Relaxed surfaces of BaLaSn (I4/mmm)

Miller indices refer to the conventional cell with roughly a = 5.1 Å, c = 18.7 Å. A slab's termination, or an adsorbate's site, needn't be the most stable one. Unless it was free, the lattice is the bulk crystal's, which may come from another functional.

A (001) slab (4 Ba, 4 La and 4 Sn atoms), relaxed in r2SCAN:
12
Lattice="5.0973 0 0 0 5.0973 0 0 0 31.8501" pbc="T T F"
Ba 0 0 7.948
Sn 2.549 2.549 8.981
La 2.549 0 11.251
La 0 2.549 11.251
Sn 2.549 2.549 13.535
Ba 0 0 14.617
Ba 2.549 2.549 17.233
Sn 0 0 18.315
La 2.549 0 20.6
La 0 2.549 20.6
Sn 0 0 22.869
Ba 2.549 2.549 23.902

A (112) slab (10 Ba, 10 La and 10 Sn atoms), relaxed in r2SCAN:
30
Lattice="7.2086 0 0 0 10.0047 0 0 0 30.9723" pbc="T T F"
Sn 0 0.749 8.14
Ba 3.604 1.903 8.266
La 1.825 8.238 8.921
La 5.383 8.238 8.921
Ba 0 4.151 9.31
Sn 3.604 5.334 9.544
Sn 3.604 9.581 11.287
Ba 0 0.54 11.805
La 1.778 6.739 12.068
La 5.431 6.739 12.068
Ba 3.604 3.016 12.591
Sn 0 4.006 12.976
Sn 0 8.222 14.651
Ba 3.604 9.221 15.006
La 1.802 5.46 15.486
La 5.406 5.46 15.486
Ba 0 1.699 15.966
Sn 3.604 2.698 16.321
Sn 3.604 6.914 17.997
Ba 0 7.904 18.382
La 1.827 4.18 18.905
La 5.382 4.18 18.905
Ba 3.604 0.376 19.167
Sn 0 1.339 19.686
Sn 0 5.586 21.429
Ba 3.604 6.769 21.662
La 1.779 2.682 22.052
La 5.43 2.682 22.052
Ba 0 9.016 22.706
Sn 3.604 0.166 22.832

A (101) slab (12 Ba, 12 La and 12 Sn atoms), relaxed in r2SCAN:
36
Lattice="5.0973 0 0 0 19.3492 0 0 0 30.5517" pbc="T T F"
La 2.549 18.944 8.142
Ba 0 3.145 8.937
Ba 2.549 12.869 9.109
La 2.549 8.667 9.919
Sn 2.549 16.3 9.875
Sn 0 6.557 10.019
La 0 18.33 10.41
Sn 2.549 1.433 10.745
Sn 0 11.036 10.736
Ba 2.549 4.983 12.054
Ba 0 14.657 12.117
La 0 8.255 12.762
La 2.549 17.968 12.788
Ba 0 1.871 13.634
Ba 2.549 11.454 13.599
Sn 0 5.423 14.766
Sn 2.549 15.11 14.752
La 0 17.398 15.174
La 2.549 7.597 15.378
Sn 2.549 0.223 15.786
Sn 0 9.886 15.8
Ba 2.549 3.775 16.918
Ba 0 13.542 16.952
La 0 7.027 17.763
La 2.549 16.74 17.79
Ba 2.549 10.338 18.435
Ba 0 0.663 18.498
Sn 0 4.213 19.807
Sn 2.549 13.959 19.816
La 2.549 6.665 20.141
Sn 2.549 18.439 20.532
La 0 16.328 20.633
Sn 0 8.696 20.677
Ba 0 12.126 21.442
Ba 2.549 2.501 21.615
La 0 6.051 22.41

A (312) slab (14 Ba, 14 La and 14 Sn atoms), relaxed in r2SCAN:
42
Lattice="10.0047 0 0 4.8106 15.2592 0 0 0 26.1443" pbc="T T F"
La 9.941 0.342 8.189
Sn 10.813 3.48 8.255
Ba 9.285 11.88 8.33
Ba 4.035 4.797 8.7
La 6.698 8.154 8.695
Sn 12.634 13.172 8.92
La 5.267 11.28 9.351
Ba 10.58 6.975 9.706
Sn 7.019 14.105 9.758
La 8.174 4.026 9.879
Ba 5.55 0.217 10.218
Sn 3.985 8.196 10.321
Sn 8.207 9.664 11.003
Ba 1.832 2.24 11.393
La 6.816 6.364 11.373
Sn 5.328 3.42 11.726
Ba 11.712 10.8 11.741
La 14.215 13.924 11.696
Sn 9.591 4.948 12.675
Ba 7.948 12.851 12.911
La 8.057 1.891 13.072
La 5.46 9.521 13.072
Ba 2.972 6.19 13.234
Sn 11.334 14.093 13.469
Sn 0.781 0.362 14.418
La 6.71 5.118 14.448
Ba 9.213 8.241 14.403
Ba 4.278 1.542 14.751
La 4.104 12.677 14.771
Sn 12.717 9.378 15.141
Sn 6.935 10.845 15.823
Ba 10.564 3.566 15.926
La 12.751 15.015 16.265
Sn 3.9 4.936 16.386
Ba 10.344 12.067 16.438
La 5.653 7.762 16.793
Sn 8.291 5.869 17.224
La 4.222 10.888 17.449
Ba 6.885 14.245 17.444
Ba 11.64 7.162 17.814
Sn 5.301 0.302 17.889
La 6.173 3.441 17.956

A (312) slab (22 Ba, 22 La and 22 Sn atoms), relaxed in r2SCAN:
66
Lattice="10.0047 0 0 4.8106 15.2592 0 0 0 32.4979" pbc="T T F"
La 10.029 0.358 8.039
Sn 10.873 3.489 8.264
Ba 9.275 11.91 8.29
La 6.665 8.179 8.615
Ba 4.076 4.826 8.728
Sn 12.62 13.28 8.788
La 5.191 11.371 9.353
Ba 10.568 6.948 9.737
Sn 7.012 14.118 9.733
La 8.259 3.794 9.982
Ba 5.511 0.241 10.258
Sn 3.987 8.18 10.257
Sn 8.245 9.626 10.894
Ba 1.862 2.255 11.433
La 14.153 14.198 11.556
La 6.794 6.462 11.661
Ba 11.701 10.854 11.716
Sn 5.332 3.48 11.785
Sn 9.588 4.977 12.716
Ba 7.936 12.869 12.906
La 5.448 9.615 12.966
La 8.015 1.969 13.223
Ba 2.998 6.157 13.311
Sn 11.374 14.119 13.478
Sn 0.825 0.265 14.297
Ba 9.232 8.271 14.466
La 6.728 4.883 14.657
La 4.097 12.49 14.802
Ba 4.278 1.44 14.905
Sn 12.703 9.416 15.017
Sn 6.931 10.849 15.809
Ba 10.551 3.587 16.057
La 8.057 0.188 16.249
La 5.46 7.818 16.249
Ba 10.373 12.049 16.441
Sn 3.988 4.787 16.689
Sn 8.221 6.22 17.48
Ba 6.642 14.196 17.592
La 6.823 3.146 17.696
La 4.192 10.753 17.841
Ba 11.693 7.365 18.032
Sn 5.284 0.111 18.201
Sn 9.55 1.517 19.02
Ba 7.922 9.479 19.187
La 12.91 13.667 19.275
La 5.471 6.021 19.532
Ba 2.984 2.767 19.592
Sn 11.337 10.659 19.781
Sn 5.588 12.156 20.713
Ba 9.223 4.782 20.782
La 4.126 9.174 20.837
La 6.771 1.438 20.942
Ba 9.057 13.381 21.065
Sn 2.675 6.01 21.604
Ba 0.598 0.135 22.24
Sn 6.933 7.456 22.24
La 12.665 11.842 22.516
Sn 3.908 1.518 22.765
Ba 10.356 8.688 22.761
La 5.728 4.265 23.145
Sn 8.304 2.356 23.71
Ba 6.843 10.81 23.77
La 4.255 7.457 23.882
Ba 1.645 3.726 24.208
Sn 10.052 12.147 24.234
La 6.085 0.018 24.459

A (213) slab (20 Ba, 20 La and 20 Sn atoms), relaxed in r2SCAN:
60
Lattice="11.3979 0 0 -2.2796 19.8791 0 0 0 26.5022" pbc="T T F"
Ba 2.551 15.947 8.123
Ba 3.523 5.906 8.295
La 0.024 19.858 8.286
Sn 6.585 7.582 8.893
Sn 5.685 17.456 8.897
La 4.192 9.819 9.003
La 3.433 19.736 9.114
Sn 3.697 2.557 9.427
Sn 2.651 12.65 9.423
La 9.562 0.175 9.865
Ba 10.171 6.852 10.129
Ba 9.151 16.681 10.121
Ba 6.812 4.121 10.15
La 7.946 10.205 10.188
Ba 5.802 14.035 10.165
La 0.136 10.914 10.579
Sn 1.107 18.117 10.749
Sn 2.145 8.14 10.764
La 0.974 0.966 11.079
Sn 10.154 3.369 11.326
Sn 9.113 13.199 11.346
Ba 1.191 14.682 12.127
Ba 2.307 4.716 12.244
Ba 5.655 7.648 12.345
La 3.37 11.276 12.339
Ba 4.543 17.558 12.332
La 4.407 1.208 12.391
Sn 7.96 18.86 12.845
Sn 9.156 8.988 12.874
La 7.994 1.51 12.951
Sn 5.661 4.089 13.628
La 6.824 11.567 13.551
Sn 4.578 14.096 13.657
La -0.988 11.868 14.111
La 0.05 1.801 14.163
Ba 9.162 5.429 14.157
Ba 7.995 15.398 14.17
Ba 1.112 8.361 14.258
Ba -0.051 18.273 14.376
Sn 4.663 9.707 15.176
Sn 3.425 19.756 15.156
La 2.445 12.111 15.424
Sn 1.274 4.936 15.738
Sn 0.032 14.839 15.753
La 3.283 2.162 15.923
La 6.872 2.871 16.314
Ba 6.735 18.921 16.338
Ba 4.647 6.224 16.373
Ba 8.005 8.955 16.352
Ba 3.387 16.274 16.381
La 5.256 12.901 16.637
Sn 0.768 0.426 17.079
Sn -0.278 10.52 17.075
La 9.105 13.219 17.388
La 10.625 3.258 17.499
Sn 8.232 5.495 17.61
Sn 6.853 15.5 17.605
Ba -0.103 7.17 18.207
La 1.116 13.098 18.216
Ba -1.411 17.008 18.379

A (213) slab (32 Ba, 32 La and 32 Sn atoms), relaxed in r2SCAN:
96
Lattice="11.3979 0 0 -2.2796 19.8791 0 0 0 32.9235" pbc="T T F"
Ba 2.519 15.923 8.119
La -0.021 19.811 8.244
Ba 3.508 5.89 8.264
Sn 6.571 7.543 8.874
Sn 5.68 17.46 8.907
La 4.191 9.801 8.955
La 3.402 19.698 9
Sn 3.667 2.532 9.307
Sn 2.63 12.627 9.402
La 9.487 0.187 9.967
Ba 6.841 4.08 10.103
Ba 5.802 14.051 10.12
Ba 10.164 6.832 10.162
La 7.88 10.167 10.18
Ba 9.139 16.714 10.197
La 0.119 10.919 10.648
Sn 1.103 18.114 10.718
Sn 2.145 8.16 10.759
La 1.024 1.006 11.173
Sn 9.128 13.212 11.346
Sn 10.154 3.37 11.375
Ba 1.19 14.687 12.128
La 4.469 1.217 12.242
Ba 2.255 4.754 12.172
La 3.471 11.214 12.249
Ba 5.623 7.608 12.356
Ba 4.557 17.554 12.35
Sn 9.148 8.979 12.871
Sn 7.998 18.909 12.927
La 7.984 1.565 13.143
La 6.875 11.559 13.319
Sn 5.672 4.097 13.538
Sn 4.602 14.065 13.593
Ba 9.095 5.499 14.246
La -1.064 11.905 14.199
La 0.056 1.965 14.265
Ba 1.093 8.396 14.347
Ba 7.991 15.444 14.27
Ba -0.007 18.315 14.417
Sn 4.56 9.767 15.132
Sn 3.413 19.701 15.095
La 3.399 2.371 15.447
La 2.311 12.333 15.466
Sn 1.129 4.902 15.715
Sn 0.015 14.825 15.664
La 6.807 2.757 16.423
Ba 4.513 6.289 16.408
Ba 3.428 16.219 16.41
Ba 8.025 9.14 16.516
La 5.731 12.672 16.5
Ba 6.83 19.089 16.514
Sn 0.01 10.527 17.209
Sn 1.125 0.604 17.26
La 10.227 3.096 17.458
La 9.138 13.058 17.476
Sn 7.978 5.662 17.791
Sn 6.845 15.607 17.829
Ba -1.133 16.994 18.506
Ba 0.047 7.033 18.577
La 2.204 3.524 18.725
Ba 3.442 9.93 18.678
La 1.084 13.464 18.658
Ba 2.267 19.864 18.653
Sn 7.936 1.364 19.331
Sn 6.865 11.332 19.386
La 5.663 3.87 19.604
La 4.554 13.864 19.781
Sn 2.26 16.399 19.997
Sn 3.389 6.45 20.053
Ba 6.914 7.821 20.568
Ba 5.701 17.754 20.573
La 9.067 4.215 20.674
La 8.069 14.212 20.681
Ba -0.05 0.742 20.796
Ba -1.115 10.675 20.751
Sn 2.384 12.058 21.548
Sn 3.41 2.217 21.577
La 0.116 14.423 21.75
Sn 10.393 7.269 22.165
Sn 9.155 17.194 22.206
La 1.021 4.51 22.276
La 4.657 5.262 22.743
Ba 1.119 18.594 22.726
Ba 6.735 1.378 22.803
Ba 2.374 8.597 22.761
Ba 5.697 11.349 22.82
La 3.05 15.242 22.957
Sn 9.907 2.802 23.521
Sn 8.87 12.897 23.617
La 6.857 15.61 23.924
La 8.346 5.628 23.969
Sn 5.967 7.886 24.05
Sn 4.578 17.848 24.016
Ba 9.03 9.539 24.659
La -1.119 15.497 24.68
Ba 7.739 19.385 24.805

A (116) slab (10 Ba, 10 La and 10 Sn atoms), relaxed in r2SCAN:
30
Lattice="7.2086 0 0 0 14.2836 0 0 0 27.9502" pbc="T T F"
Ba 0 9.777 8.125
Sn 3.604 10.759 8.816
La 1.813 13.541 9.532
La 5.395 13.541 9.532
Sn 0 1.901 9.912
Ba 3.604 7.406 10.265
Ba 3.604 2.709 10.662
Sn 0 8.056 11.117
La 1.776 10.88 11.66
La 5.433 10.88 11.66
Sn 3.604 13.689 12.252
Ba 0 4.606 12.364
Ba 0 0.057 13.099
Sn 3.604 5.268 13.275
La 1.802 8.103 13.975
La 5.406 8.103 13.975
Sn 0 10.939 14.675
Ba 3.604 1.866 14.851
Ba 3.604 11.601 15.587
Sn 0 2.517 15.699
La 1.828 5.327 16.29
La 5.38 5.327 16.29
Sn 3.604 8.151 16.834
Ba 0 13.498 17.289
Ba 0 8.8 17.685
Sn 3.604 0.022 18.038
La 1.791 2.666 18.418
La 5.418 2.666 18.418
Sn 0 5.448 19.134
Ba 3.604 6.43 19.826

A (213) slab (10 Ba, 10 La and 10 Sn atoms), relaxed in r2SCAN with the first 11 atoms held:
30
Lattice="10.0047 0 0 1.2985 11.3236 0 0 0 26.417" pbc="T T F"
Sn 7.883 10.569 11.398
Ba 5.573 2.803 12.096
La 9.355 4.663 12.181
Ba 3.133 6.524 12.266
Sn 2.122 10.082 12.963
La 9.355 8.105 13.251
Sn 6.584 6.129 13.539
Ba 5.573 9.686 14.236
La 8.057 0.223 14.321
Ba 1.835 2.084 14.407
Sn 0.824 5.642 15.104
Ba 4.463 4.334 8.089
La 10.262 2.258 8.248
La 0.839 5.629 8.921
Sn 3.332 7.648 8.884
Sn 7.867 4.007 9.305
La 10.873 9.439 10.017
Ba 6.778 7.342 10.108
Ba 4.427 10.96 10.186
Sn 2.146 3.184 10.692
La 9.221 1.141 11.227
Sn 5.236 1.806 15.729
La 8.225 3.555 15.735
Ba 4.316 5.29 16.32
La 7.882 7.144 16.338
Ba 1.962 8.875 16.45
Sn 9.598 0.876 17.124
La 7.931 10.909 17.545
Sn 5.451 8.748 17.658
Ba 2.834 0.677 18.298
